Relaxed structures from a DFT study of these cases:
- the reaction [C2H3O2]* + MoO2Cl2 → Cl* + [C2H3O2]MoO2Cl* at a full inhibitor layer of acetic acid (bound by AcOH + OH* → C2H3O2* + H2O; 6.7 per nm²), less one molecule per cell, on amorphous HfO2 with 6.7 OH per nm²
- the reaction O-H* + MoO2Cl2 → O-MoO2Cl* + HCl at a full inhibitor layer of acetic acid (bound by AcOH + OH* → C2H3O2* + H2O; 6.7 per nm²), less one molecule per cell, on amorphous HfO2 with 6.7 OH per nm²
- the reaction MoO2Cl2 → MoO2Cl* + Cl* at a full inhibitor layer of acetic acid (bound by AcOH + OH* → C2H3O2* + H2O; 6.7 per nm²), less one molecule per cell, on amorphous HfO2 with 6.7 OH per nm²
- MoO2Cl2 adsorbed on a full inhibitor layer of acetic acid (bound by AcOH + OH* → C2H3O2* + H2O; 6.7 per nm²), less one molecule per cell, on amorphous HfO2 with 6.7 OH per nm²
- MoO2Cl2 adsorbed on a full inhibitor layer of acetic acid (bound by AcOH + OH* → C2H3O2* + H2O; 6.7 per nm²) on amorphous HfO2 with 6.7 OH per nm²

They can include metastable forms and reference structures, such as a clean host or a free molecule. Learned potentials proposed many of the starting structures, and made any amorphous part.

A slab (C14Cl2H28Hf28MoO72), relaxed in r2SCAN+rVV10 with the first 49 atoms held:
145
Lattice="11.0452 0 0 -0.3012 10.8186 0 0 0 30" pbc="T T F"
H 3.936 6.808 6
O 4.147 7.473 6.655
H 0.503 1.544 7.021
H 2.618 3.776 7.005
O 1.034 0.885 7.479
O 1.971 3.436 7.627
H 6.892 8.544 7.691
O 1.544 9.102 7.87
O 9.528 8.735 8.066
Hf 3.057 7.979 8.209
H 4.377 10.627 8.22
O 2.018 6.307 8.3
O 4.565 9.685 8.312
O 6.901 8.257 8.61
Hf -0.088 9.996 8.559
O 10.165 4.413 8.75
Hf 2.333 1.742 8.914
O 4.261 1.958 8.916
Hf 1.026 4.792 8.981
H 6.879 6.044 8.958
O 9.872 0.572 9.287
O 6.962 5.309 9.578
O 7.571 2.533 9.751
Hf 8.725 8.243 9.782
O 1.72 0.124 9.932
Hf 5.617 9.168 10.042
O 1.548 3.061 10.13
Hf 8.717 4.309 10.109
O 3.958 7.954 10.117
Hf 5.618 2.347 10.356
O 9.403 6.454 10.389
O 10.53 9.066 10.431
O 5.564 0.263 10.567
Hf 8.797 1.012 10.78
O 7.66 9.826 10.836
O 0.983 5.385 10.872
O 5.046 4.194 10.951
O 6.887 7.56 10.973
O 9.74 2.813 11.216
Hf 6.206 5.764 11.69
O 1.466 8.172 11.661
Hf 0.733 10.249 11.7
Hf -0.152 6.857 11.828
Hf 0.517 3.438 11.92
O 7.726 4.499 11.956
O 4.279 2.079 12.061
O 6.846 1.814 12.203
Hf 3.387 7.977 12.179
O 5.192 9.052 12.168
O 9.977 0.182 12.21
O 1.004 1.501 12.327
O 4.176 6.11 12.338
O 2.798 10.154 12.536
O 10.298 5.016 12.579
Hf 5.209 0.304 12.657
Hf 4.014 3.996 12.674
O 9.387 8.091 12.776
Hf 7.388 8.672 12.786
O 2.142 3.9 13.338
O 6.768 6.813 13.483
O 6.686 10.454 13.508
Hf 7.345 3.123 13.696
O 5.598 4.136 13.748
O 0.396 9.897 13.68
Hf 10.71 1.053 13.926
O 0.418 6.83 13.906
O 8.767 1.715 14.228
O 10.956 3.099 14.216
O 3.005 8.097 14.227
O 4.287 0.377 14.512
Hf 10.228 5.084 14.548
Hf 2.204 10.039 14.615
O 8.246 4.63 14.815
Hf 10.119 8.598 14.852
O 7.922 8.736 14.874
O 1.556 1.164 15.033
Hf 7.918 0.123 15.225
O 6.465 1.816 15.233
Hf 1.768 3.166 15.255
O 9.613 10.565 15.274
Hf 7.408 6.62 15.42
O 9.413 6.726 15.393
Hf 1.852 6.853 15.411
O 3.424 5.58 15.569
O 0.832 5.002 15.738
O 0.995 8.678 15.751
O 3.778 2.916 16.027
O 5.657 7.851 16.067
Hf 4.869 1.205 16.238
O 5.778 10.063 16.198
O 6.251 5.201 16.624
C 5.624 8.897 16.738
O 3.009 10.359 16.661
Hf 4.278 4.699 17.041
O 9.718 8.678 17.024
O 1.019 2.756 17.22
H 6.863 4.743 17.229
O 8.143 0.615 17.31
O 7.928 7.383 17.44
H 0.683 0.127 17.559
O 1.909 7.06 17.592
C 2.767 0.142 17.688
C 8.877 8.16 17.792
O 6.129 1.295 17.995
O 3.413 1.1 18.148
H 1.043 9.433 18.108
C 7.335 0.979 18.212
C 1.414 3.442 18.205
O 2.45 4.163 18.169
C 5.442 8.879 18.221
C 1.154 10.512 18.205
O 3.878 6.32 18.321
C 2.745 6.867 18.506
H 4.556 9.452 18.499
H 5.392 7.868 18.599
O 8.145 4.255 18.713
H 6.297 9.39 18.665
O 5.188 3.839 18.785
H 1.308 0.052 19.222
C 9.035 8.518 19.242
H 10.754 2.808 19.315
H 9.344 9.559 19.312
C 0.605 3.404 19.459
C 7.823 0.96 19.623
H 8.87 1.255 19.663
H 0.327 4.421 19.742
H 9.835 7.902 19.654
H 8.138 8.322 19.822
C 2.413 7.286 19.903
H 1.494 7.863 19.942
H 3.517 2.235 20.036
C 5.227 3.501 20.004
H 7.462 10.75 19.986
H 7.22 1.589 20.267
H 1.197 2.991 20.277
Mo 8.076 4.801 20.313
H 3.248 7.845 20.328
O 9.42 5.82 20.462
H 2.301 6.382 20.506
C 3.997 2.977 20.67
O 6.265 3.611 20.713
Cl 6.507 6.453 20.669
H 3.307 3.818 20.777
H 4.235 2.579 21.653
Cl 8.895 3.279 21.836

A slab (C14Cl2H28Hf28MoO72), relaxed in r2SCAN+rVV10 with the first 49 atoms held:
145
Lattice="11.0452 0 0 -0.3012 10.8186 0 0 0 30" pbc="T T F"
H 3.936 6.808 6
O 4.147 7.473 6.655
H 0.503 1.544 7.021
H 2.618 3.776 7.005
O 1.034 0.885 7.479
O 1.971 3.436 7.627
H 6.892 8.544 7.691
O 1.544 9.102 7.87
O 9.528 8.735 8.066
Hf 3.057 7.979 8.209
H 4.377 10.627 8.22
O 2.018 6.307 8.3
O 4.565 9.685 8.312
O 6.901 8.257 8.61
Hf -0.088 9.996 8.559
O 10.165 4.413 8.75
Hf 2.333 1.742 8.914
O 4.261 1.958 8.916
Hf 1.026 4.792 8.981
H 6.879 6.044 8.958
O 9.872 0.572 9.287
O 6.962 5.309 9.578
O 7.571 2.533 9.751
Hf 8.725 8.243 9.782
O 1.72 0.124 9.932
Hf 5.617 9.168 10.042
O 1.548 3.061 10.13
Hf 8.717 4.309 10.109
O 3.958 7.954 10.117
Hf 5.618 2.347 10.356
O 9.403 6.454 10.389
O 10.53 9.066 10.431
O 5.564 0.263 10.567
Hf 8.797 1.012 10.78
O 7.66 9.826 10.836
O 0.983 5.385 10.872
O 5.046 4.194 10.951
O 6.887 7.56 10.973
O 9.74 2.813 11.216
Hf 6.206 5.764 11.69
O 1.466 8.172 11.661
Hf 0.733 10.249 11.7
Hf -0.152 6.857 11.828
Hf 0.517 3.438 11.92
O 7.726 4.499 11.956
O 4.279 2.079 12.061
O 6.846 1.814 12.203
Hf 3.387 7.977 12.179
O 5.192 9.052 12.168
O 9.973 0.179 12.212
O 0.999 1.499 12.327
O 4.176 6.111 12.339
O 2.8 10.159 12.541
O 10.303 5.015 12.583
Hf 5.203 0.303 12.661
Hf 4.012 3.996 12.676
O 9.39 8.093 12.778
Hf 7.39 8.681 12.78
O 2.138 3.887 13.334
O 6.766 6.821 13.467
O 6.681 10.456 13.518
Hf 7.35 3.12 13.693
O 5.597 4.114 13.75
O 0.398 9.896 13.68
Hf 10.711 1.051 13.93
O 0.427 6.826 13.903
O 8.766 1.71 14.235
O 10.955 3.094 14.229
O 3.007 8.102 14.227
O 4.298 0.376 14.525
Hf 10.234 5.082 14.555
Hf 2.205 10.047 14.621
O 8.252 4.637 14.786
Hf 10.123 8.602 14.858
O 7.924 8.739 14.871
O 1.552 1.163 15.035
Hf 7.921 0.118 15.236
O 6.484 1.814 15.272
Hf 1.764 3.173 15.26
O 9.617 10.564 15.282
Hf 7.422 6.631 15.39
O 9.426 6.731 15.387
Hf 1.852 6.853 15.401
O 3.405 5.541 15.493
O 0.833 4.998 15.748
O 0.993 8.679 15.754
O 3.783 2.889 16.018
O 5.647 7.84 16.042
O 5.774 10.046 16.214
Hf 4.886 1.19 16.261
O 6.245 5.215 16.494
C 5.622 8.871 16.733
O 3.011 10.361 16.669
Hf 4.298 4.694 16.959
H 6.863 4.682 17.029
O 9.701 8.668 17.043
O 8.151 0.531 17.344
O 1.11 2.745 17.262
O 7.916 7.351 17.427
H 0.701 0.156 17.629
O 1.97 7.053 17.566
C 2.783 0.121 17.715
C 8.857 8.133 17.796
O 6.149 1.232 18.039
Cl 8.682 3.842 18.085
H 1.038 9.411 18.059
C 7.356 0.912 18.248
O 3.438 1.065 18.193
O 2.597 4.097 18.206
C 5.436 8.82 18.218
C 1.173 10.479 18.229
C 1.621 3.295 18.276
O 3.928 6.286 18.29
C 2.792 6.825 18.487
H 4.447 9.206 18.474
O 5.41 3.851 18.584
H 5.55 7.809 18.588
H 6.163 9.48 18.686
C 8.975 8.469 19.254
H 9.226 9.524 19.349
H 1.048 10.771 19.27
H 0.126 2.433 19.534
C 1.066 2.969 19.623
C 7.852 0.903 19.662
H 8.925 1.075 19.691
H 9.8 7.888 19.67
C 5.66 3.618 19.793
H 8.073 8.223 19.808
O 10.111 5.61 19.932
C 2.412 7.196 19.883
H 2.006 8.208 19.908
H 4.251 2.075 20.108
H 1.794 2.346 20.147
H 7.355 10.733 20.086
H 0.923 3.88 20.202
H 1.6 6.528 20.187
H 7.334 1.635 20.273
O 6.752 3.936 20.338
Mo 8.757 4.662 20.305
C 4.625 2.951 20.638
H 3.253 7.094 20.564
H 3.789 3.646 20.743
O 9.382 3.41 21.233
H 5.018 2.695 21.619
Cl 7.784 6.203 21.732

A slab (C14H28Hf28O70), relaxed in r2SCAN+rVV10 with the first 49 atoms held:
140
Lattice="11.0452 0 0 -0.3012 10.8186 0 0 0 30" pbc="T T F"
H 3.936 6.808 6
O 4.147 7.473 6.655
H 0.503 1.544 7.021
H 2.618 3.776 7.005
O 1.034 0.885 7.479
O 1.971 3.436 7.627
H 6.892 8.544 7.691
O 1.544 9.102 7.87
O 9.528 8.735 8.066
Hf 3.057 7.979 8.209
H 4.377 10.627 8.22
O 2.018 6.307 8.3
O 4.565 9.685 8.312
O 6.901 8.257 8.61
Hf -0.088 9.996 8.559
O 10.165 4.413 8.75
Hf 2.333 1.742 8.914
O 4.261 1.958 8.916
Hf 1.026 4.792 8.981
H 6.879 6.044 8.958
O 9.872 0.572 9.287
O 6.962 5.309 9.578
O 7.571 2.533 9.751
Hf 8.725 8.243 9.782
O 1.72 0.124 9.932
Hf 5.617 9.168 10.042
O 1.548 3.061 10.13
Hf 8.717 4.309 10.109
O 3.958 7.954 10.117
Hf 5.618 2.347 10.356
O 9.403 6.454 10.389
O 10.53 9.066 10.431
O 5.564 0.263 10.567
Hf 8.797 1.012 10.78
O 7.66 9.826 10.836
O 0.983 5.385 10.872
O 5.046 4.194 10.951
O 6.887 7.56 10.973
O 9.74 2.813 11.216
Hf 6.206 5.764 11.69
O 1.466 8.172 11.661
Hf 0.733 10.249 11.7
Hf -0.152 6.857 11.828
Hf 0.517 3.438 11.92
O 7.726 4.499 11.956
O 4.279 2.079 12.061
O 6.846 1.814 12.203
Hf 3.387 7.977 12.179
O 5.192 9.052 12.168
O 9.975 0.159 12.206
O 0.998 1.486 12.326
O 4.183 6.109 12.339
O 10.296 5.019 12.572
O 2.814 10.172 12.556
Hf 5.183 0.301 12.679
Hf 4.018 3.993 12.702
O 9.402 8.09 12.787
Hf 7.393 8.682 12.773
O 2.12 3.873 13.289
O 6.778 6.814 13.457
O 6.683 10.452 13.509
Hf 7.37 3.116 13.682
O 0.417 9.881 13.684
O 5.612 4.095 13.79
Hf 10.702 1.032 13.916
O 0.451 6.82 13.887
O 8.765 1.689 14.22
O 10.933 3.087 14.189
O 3.023 8.126 14.225
Hf 10.256 5.083 14.539
O 4.318 0.408 14.566
Hf 2.234 10.075 14.638
O 8.282 4.631 14.786
Hf 10.142 8.608 14.86
O 7.942 8.73 14.867
O 1.512 1.132 15.04
Hf 7.921 0.101 15.229
Hf 1.741 3.134 15.211
O 6.529 1.801 15.333
O 3.431 5.533 15.254
O 9.626 10.55 15.286
Hf 7.45 6.624 15.371
O 9.461 6.73 15.388
Hf 1.877 6.854 15.357
O 0.856 4.992 15.738
O 3.721 2.852 15.773
O 1.012 8.661 15.77
O 5.668 7.815 15.998
O 5.776 10.019 16.165
Hf 4.935 1.251 16.35
O 6.308 5.229 16.507
Hf 4.347 4.649 16.676
C 5.656 8.849 16.691
O 3.039 10.399 16.701
H 6.893 4.647 17.041
O 9.727 8.617 17.114
O 1.089 2.739 17.243
O 8.246 0.465 17.328
O 7.948 7.274 17.408
O 2.177 7.011 17.533
H 0.706 0.096 17.621
C 2.794 0.135 17.749
O 5.28 3.103 17.783
C 8.958 7.931 17.819
O 2.658 4.112 18.012
H 1.089 9.388 18.1
O 6.215 0.849 18.167
C 1.667 3.347 18.181
O 4.122 6.134 18.167
C 5.541 8.765 18.185
C 1.185 10.463 18.246
C 7.454 0.666 18.289
O 3.423 1.084 18.251
C 3.027 6.733 18.41
H 5.488 7.732 18.498
H 4.689 9.349 18.536
O 7.247 3.723 18.62
H 6.431 9.219 18.618
C 6.109 3.317 18.793
C 9.259 7.834 19.294
H 1.035 10.774 19.278
H 9.925 6.978 19.434
H 0.27 2.538 19.589
C 1.154 3.171 19.578
H 9.779 8.726 19.64
H 8.975 0.133 19.696
C 8.045 0.695 19.671
C 2.759 7.118 19.832
H 8.26 1.739 19.911
H 1.852 7.711 19.916
H 8.355 7.651 19.872
H 0.916 4.148 20.001
C 5.495 3.097 20.142
H 5.004 2.124 20.157
H 1.946 2.725 20.182
H 3.615 7.661 20.233
H 4.718 3.855 20.279
H 7.334 0.316 20.404
H 2.66 6.199 20.415
H 6.238 3.186 20.93

A slab (C14H28Hf28O70), relaxed in r2SCAN+rVV10 with the first 49 atoms held:
140
Lattice="11.0452 0 0 -0.3012 10.8186 0 0 0 30" pbc="T T F"
H 3.936 6.808 6
O 4.147 7.473 6.655
H 0.503 1.544 7.021
H 2.618 3.776 7.005
O 1.034 0.885 7.479
O 1.971 3.436 7.627
H 6.892 8.544 7.691
O 1.544 9.102 7.87
O 9.528 8.735 8.066
Hf 3.057 7.979 8.209
H 4.377 10.627 8.22
O 2.018 6.307 8.3
O 4.565 9.685 8.312
O 6.901 8.257 8.61
Hf -0.088 9.996 8.559
O 10.165 4.413 8.75
Hf 2.333 1.742 8.914
O 4.261 1.958 8.916
Hf 1.026 4.792 8.981
H 6.879 6.044 8.958
O 9.872 0.572 9.287
O 6.962 5.309 9.578
O 7.571 2.533 9.751
Hf 8.725 8.243 9.782
O 1.72 0.124 9.932
Hf 5.617 9.168 10.042
O 1.548 3.061 10.13
Hf 8.717 4.309 10.109
O 3.958 7.954 10.117
Hf 5.618 2.347 10.356
O 9.403 6.454 10.389
O 10.53 9.066 10.431
O 5.564 0.263 10.567
Hf 8.797 1.012 10.78
O 7.66 9.826 10.836
O 0.983 5.385 10.872
O 5.046 4.194 10.951
O 6.887 7.56 10.973
O 9.74 2.813 11.216
Hf 6.206 5.764 11.69
O 1.466 8.172 11.661
Hf 0.733 10.249 11.7
Hf -0.152 6.857 11.828
Hf 0.517 3.438 11.92
O 7.726 4.499 11.956
O 4.279 2.079 12.061
O 6.846 1.814 12.203
Hf 3.387 7.977 12.179
O 5.192 9.052 12.168
O 9.974 0.158 12.206
O 0.997 1.486 12.325
O 4.184 6.109 12.339
O 10.297 5.02 12.572
O 2.813 10.172 12.555
Hf 5.184 0.301 12.68
Hf 4.019 3.993 12.703
O 9.403 8.09 12.786
Hf 7.395 8.683 12.772
O 2.121 3.872 13.288
O 6.78 6.815 13.455
O 6.684 10.451 13.507
Hf 7.372 3.117 13.681
O 0.416 9.88 13.684
O 5.614 4.095 13.789
Hf 10.702 1.031 13.916
O 0.452 6.82 13.887
O 8.765 1.689 14.219
O 10.933 3.087 14.188
O 3.023 8.126 14.224
Hf 10.257 5.083 14.54
O 4.317 0.409 14.564
Hf 2.234 10.074 14.638
O 8.283 4.631 14.786
Hf 10.143 8.609 14.861
O 7.943 8.731 14.867
O 1.512 1.132 15.039
Hf 7.921 0.102 15.228
Hf 1.742 3.133 15.21
O 6.53 1.798 15.331
O 3.432 5.535 15.254
O 9.627 10.55 15.288
Hf 7.451 6.627 15.371
O 9.461 6.731 15.389
Hf 1.878 6.853 15.358
O 0.858 4.992 15.736
O 3.722 2.852 15.769
O 1.014 8.661 15.771
O 5.664 7.814 15.99
O 5.771 10.018 16.159
Hf 4.936 1.251 16.349
O 6.31 5.23 16.502
Hf 4.348 4.648 16.675
C 5.649 8.848 16.684
O 3.039 10.402 16.701
H 6.899 4.633 17.014
O 9.734 8.612 17.12
O 1.087 2.741 17.242
O 8.239 0.451 17.331
O 7.941 7.285 17.406
O 2.171 7.007 17.536
H 0.705 0.07 17.618
C 2.793 0.138 17.749
O 5.291 3.101 17.774
C 8.952 7.939 17.822
O 2.661 4.108 18.01
H 1.11 9.38 18.121
O 6.207 0.84 18.166
O 3.419 1.091 18.248
C 1.663 3.352 18.179
O 4.119 6.131 18.165
C 5.524 8.763 18.177
C 7.444 0.649 18.291
C 1.189 10.459 18.251
C 3.02 6.722 18.412
H 5.466 7.73 18.489
H 4.671 9.35 18.522
O 7.276 3.695 18.588
H 6.412 9.214 18.615
C 6.133 3.31 18.775
C 9.214 7.855 19.306
H 1.033 10.782 19.279
H 9.56 6.843 19.53
H 0.224 2.608 19.581
C 1.144 3.186 19.576
H 9.973 8.574 19.609
C 8.034 0.663 19.674
H 8.592 10.815 19.723
C 2.755 7.102 19.836
H 8.378 1.682 19.868
H 1.791 7.591 19.94
H 8.291 8.004 19.866
H 0.975 4.167 20.021
C 5.527 3.111 20.131
H 5.004 2.156 20.155
H 1.91 2.676 20.164
H 3.553 7.758 20.188
H 4.779 3.896 20.276
H 7.286 0.402 20.421
H 2.792 6.198 20.448
H 6.282 3.177 20.912

A slab (C14Cl2H28Hf28MoO72), relaxed in r2SCAN+rVV10 with the first 49 atoms held:
145
Lattice="11.0452 0 0 -0.3012 10.8186 0 0 0 30" pbc="T T F"
H 3.936 6.808 6
O 4.147 7.473 6.655
H 0.503 1.544 7.021
H 2.618 3.776 7.005
O 1.034 0.885 7.479
O 1.971 3.436 7.627
H 6.892 8.544 7.691
O 1.544 9.102 7.87
O 9.528 8.735 8.066
Hf 3.057 7.979 8.209
H 4.377 10.627 8.22
O 2.018 6.307 8.3
O 4.565 9.685 8.312
O 6.901 8.257 8.61
Hf -0.088 9.996 8.559
O 10.165 4.413 8.75
Hf 2.333 1.742 8.914
O 4.261 1.958 8.916
Hf 1.026 4.792 8.981
H 6.879 6.044 8.958
O 9.872 0.572 9.287
O 6.962 5.309 9.578
O 7.571 2.533 9.751
Hf 8.725 8.243 9.782
O 1.72 0.124 9.932
Hf 5.617 9.168 10.042
O 1.548 3.061 10.13
Hf 8.717 4.309 10.109
O 3.958 7.954 10.117
Hf 5.618 2.347 10.356
O 9.403 6.454 10.389
O 10.53 9.066 10.431
O 5.564 0.263 10.567
Hf 8.797 1.012 10.78
O 7.66 9.826 10.836
O 0.983 5.385 10.872
O 5.046 4.194 10.951
O 6.887 7.56 10.973
O 9.74 2.813 11.216
Hf 6.206 5.764 11.69
O 1.466 8.172 11.661
Hf 0.733 10.249 11.7
Hf -0.152 6.857 11.828
Hf 0.517 3.438 11.92
O 7.726 4.499 11.956
O 4.279 2.079 12.061
O 6.846 1.814 12.203
Hf 3.387 7.977 12.179
O 5.192 9.052 12.168
O 9.932 0.173 12.245
O 0.984 1.454 12.315
O 4.203 6.083 12.353
O 2.814 10.156 12.534
O 10.302 5.019 12.577
Hf 5.181 0.285 12.674
Hf 4.007 3.991 12.756
O 9.398 8.105 12.769
Hf 7.404 8.695 12.763
O 2.138 3.8 13.274
O 6.766 6.817 13.44
O 6.688 10.453 13.532
Hf 7.427 3.069 13.678
O 0.412 9.873 13.677
O 0.49 6.799 13.845
Hf 10.716 1.037 13.941
O 5.602 4.049 14.025
O -0.083 3.081 14.119
O 3.097 8.108 14.206
O 8.757 1.693 14.294
O 4.344 0.305 14.557
O 8.267 4.67 14.61
Hf 10.28 5.055 14.563
Hf 2.235 10.033 14.62
Hf 10.184 8.616 14.844
O 7.943 8.718 14.87
O 1.567 1.079 15.034
O 3.499 5.417 15.035
Hf 7.91 0.051 15.28
Hf 1.732 3.099 15.312
Hf 7.524 6.647 15.314
Hf 1.95 6.786 15.279
O 9.493 6.762 15.281
O 9.618 10.541 15.298
O 6.509 1.734 15.423
O 3.783 2.736 15.624
O 0.939 4.995 15.66
O 1.046 8.59 15.729
Hf 4.819 4.434 16.011
O 5.698 7.619 15.99
O 5.711 9.835 16.151
Hf 4.878 1.099 16.364
O 6.712 5.113 16.63
C 5.5 8.676 16.646
O 3.026 10.239 16.662
O 0.088 2.513 16.761
O 9.47 4.824 16.974
O 9.742 8.604 17.062
O 8.091 0.103 17.434
O 2.3 6.781 17.378
O 1.955 3.322 17.537
O 8.018 7.218 17.46
O 5.171 3.042 17.702
H 0.389 10.43 17.731
C 2.467 10.746 17.729
C 0.798 2.837 17.754
O 3.986 5.381 17.766
C 8.957 8.018 17.829
O 8.038 2.855 17.913
Mo 8.061 4.529 17.887
H 3.949 8.238 18.003
C 4.998 8.529 18.049
C 2.951 6.002 18.131
O 6.071 0.714 18.163
O 3.31 0.947 18.18
H 1.302 9.032 18.206
C 7.29 0.442 18.348
C 1.262 10.115 18.315
H 5.55 7.72 18.527
H 5.078 9.45 18.617
C 5.324 3.441 18.913
H 10.383 2.177 19.16
C 0.318 2.647 19.153
O 6.179 4.313 19.207
C 9.126 8.272 19.299
H 1.142 10.429 19.349
H 9.424 9.308 19.443
H 0.256 3.618 19.647
C 2.503 5.905 19.552
H 1.435 6.104 19.62
H 1.045 2.042 19.698
H 3.441 2.845 19.655
H 9.934 7.637 19.667
C 7.782 0.5 19.763
H 8.867 0.488 19.801
H 8.227 8.03 19.863
C 4.478 2.858 19.987
H 2.751 4.937 19.976
Cl 8.858 5.081 19.988
H 4.767 1.813 20.109
H 3.042 6.664 20.128
H 7.4 1.4 20.243
H 7.092 10.455 20.311
H 5.929 5.461 20.435
H 4.612 3.402 20.919
Cl 5.683 6.438 21.292

A slab (C14ClH27Hf28MoO72), relaxed in r2SCAN+rVV10 with the first 49 atoms held:
143
Lattice="11.0452 0 0 -0.3012 10.8186 0 0 0 30" pbc="T T F"
H 3.936 6.808 6
O 4.147 7.473 6.655
H 0.503 1.544 7.021
H 2.618 3.776 7.005
O 1.034 0.885 7.479
O 1.971 3.436 7.627
H 6.892 8.544 7.691
O 1.544 9.102 7.87
O 9.528 8.735 8.066
Hf 3.057 7.979 8.209
H 4.377 10.627 8.22
O 2.018 6.307 8.3
O 4.565 9.685 8.312
O 6.901 8.257 8.61
Hf -0.088 9.996 8.559
O 10.165 4.413 8.75
Hf 2.333 1.742 8.914
O 4.261 1.958 8.916
Hf 1.026 4.792 8.981
H 6.879 6.044 8.958
O 9.872 0.572 9.287
O 6.962 5.309 9.578
O 7.571 2.533 9.751
Hf 8.725 8.243 9.782
O 1.72 0.124 9.932
Hf 5.617 9.168 10.042
O 1.548 3.061 10.13
Hf 8.717 4.309 10.109
O 3.958 7.954 10.117
Hf 5.618 2.347 10.356
O 9.403 6.454 10.389
O 10.53 9.066 10.431
O 5.564 0.263 10.567
Hf 8.797 1.012 10.78
O 7.66 9.826 10.836
O 0.983 5.385 10.872
O 5.046 4.194 10.951
O 6.887 7.56 10.973
O 9.74 2.813 11.216
Hf 6.206 5.764 11.69
O 1.466 8.172 11.661
Hf 0.733 10.249 11.7
Hf -0.152 6.857 11.828
Hf 0.517 3.438 11.92
O 7.726 4.499 11.956
O 4.279 2.079 12.061
O 6.846 1.814 12.203
Hf 3.387 7.977 12.179
O 5.192 9.052 12.168
O 9.934 0.174 12.244
O 0.986 1.455 12.315
O 4.205 6.082 12.353
O 2.813 10.154 12.533
O 10.3 5.019 12.578
Hf 5.183 0.286 12.674
Hf 4.008 3.991 12.759
O 9.401 8.105 12.768
Hf 7.405 8.693 12.764
O 2.135 3.803 13.266
O 6.772 6.814 13.442
O 6.69 10.454 13.529
Hf 7.436 3.075 13.669
O 0.413 9.875 13.678
O 0.493 6.797 13.844
Hf 10.72 1.04 13.941
O 5.614 4.055 14.019
O -0.082 3.083 14.124
O 3.096 8.104 14.204
O 8.759 1.694 14.289
O 4.346 0.298 14.556
O 8.271 4.668 14.623
Hf 10.281 5.058 14.564
Hf 2.237 10.033 14.618
Hf 10.185 8.619 14.843
O 7.944 8.721 14.867
O 1.568 1.083 15.036
O 3.487 5.395 15.025
Hf 7.91 0.055 15.275
Hf 1.741 3.108 15.305
Hf 7.526 6.647 15.321
Hf 1.951 6.782 15.28
O 9.494 6.766 15.282
O 9.62 10.546 15.298
O 6.512 1.727 15.421
O 3.789 2.728 15.587
O 0.934 4.999 15.662
O 1.05 8.588 15.728
Hf 4.826 4.425 15.999
O 5.687 7.621 15.972
O 5.709 9.835 16.152
Hf 4.878 1.102 16.362
O 6.71 5.116 16.638
C 5.504 8.672 16.639
O 3.023 10.24 16.665
O 0.12 2.538 16.784
O 9.451 4.873 17.019
O 9.757 8.613 17.056
O 8.09 0.101 17.433
O 2.309 6.779 17.389
O 7.991 7.278 17.446
O 1.991 3.372 17.529
O 5.145 3.031 17.669
O 4.04 5.421 17.738
H 0.365 10.487 17.674
C 2.446 10.765 17.712
C 0.835 2.894 17.763
C 8.947 8.052 17.816
O 8.07 2.841 17.89
Mo 8.039 4.515 17.908
H 3.945 8.334 18.013
C 3.023 6.049 18.132
C 5.019 8.52 18.05
O 6.072 0.715 18.167
O 3.29 0.966 18.164
H 1.24 9.075 18.181
C 7.295 0.456 18.345
C 1.22 10.16 18.279
H 5.506 7.65 18.488
H 5.187 9.417 18.638
C 5.331 3.412 18.895
H 10.422 2.282 19.194
C 0.358 2.75 19.169
O 6.194 4.253 19.2
C 9.116 8.309 19.287
H 1.082 10.49 19.307
H 9.434 9.338 19.431
H 3.43 2.88 19.649
H 0.296 3.738 19.63
C 2.682 6.015 19.589
H 1.085 2.162 19.732
H 1.632 6.255 19.739
H 9.905 7.653 19.66
C 7.802 0.551 19.754
H 8.888 0.559 19.776
H 8.208 8.09 19.845
C 4.471 2.832 19.963
H 2.931 5.05 20.021
Cl 8.815 5.102 20.017
H 4.711 1.772 20.058
H 3.289 6.774 20.094
H 7.41 1.454 20.22
H 7.136 10.511 20.324
H 4.649 3.35 20.902
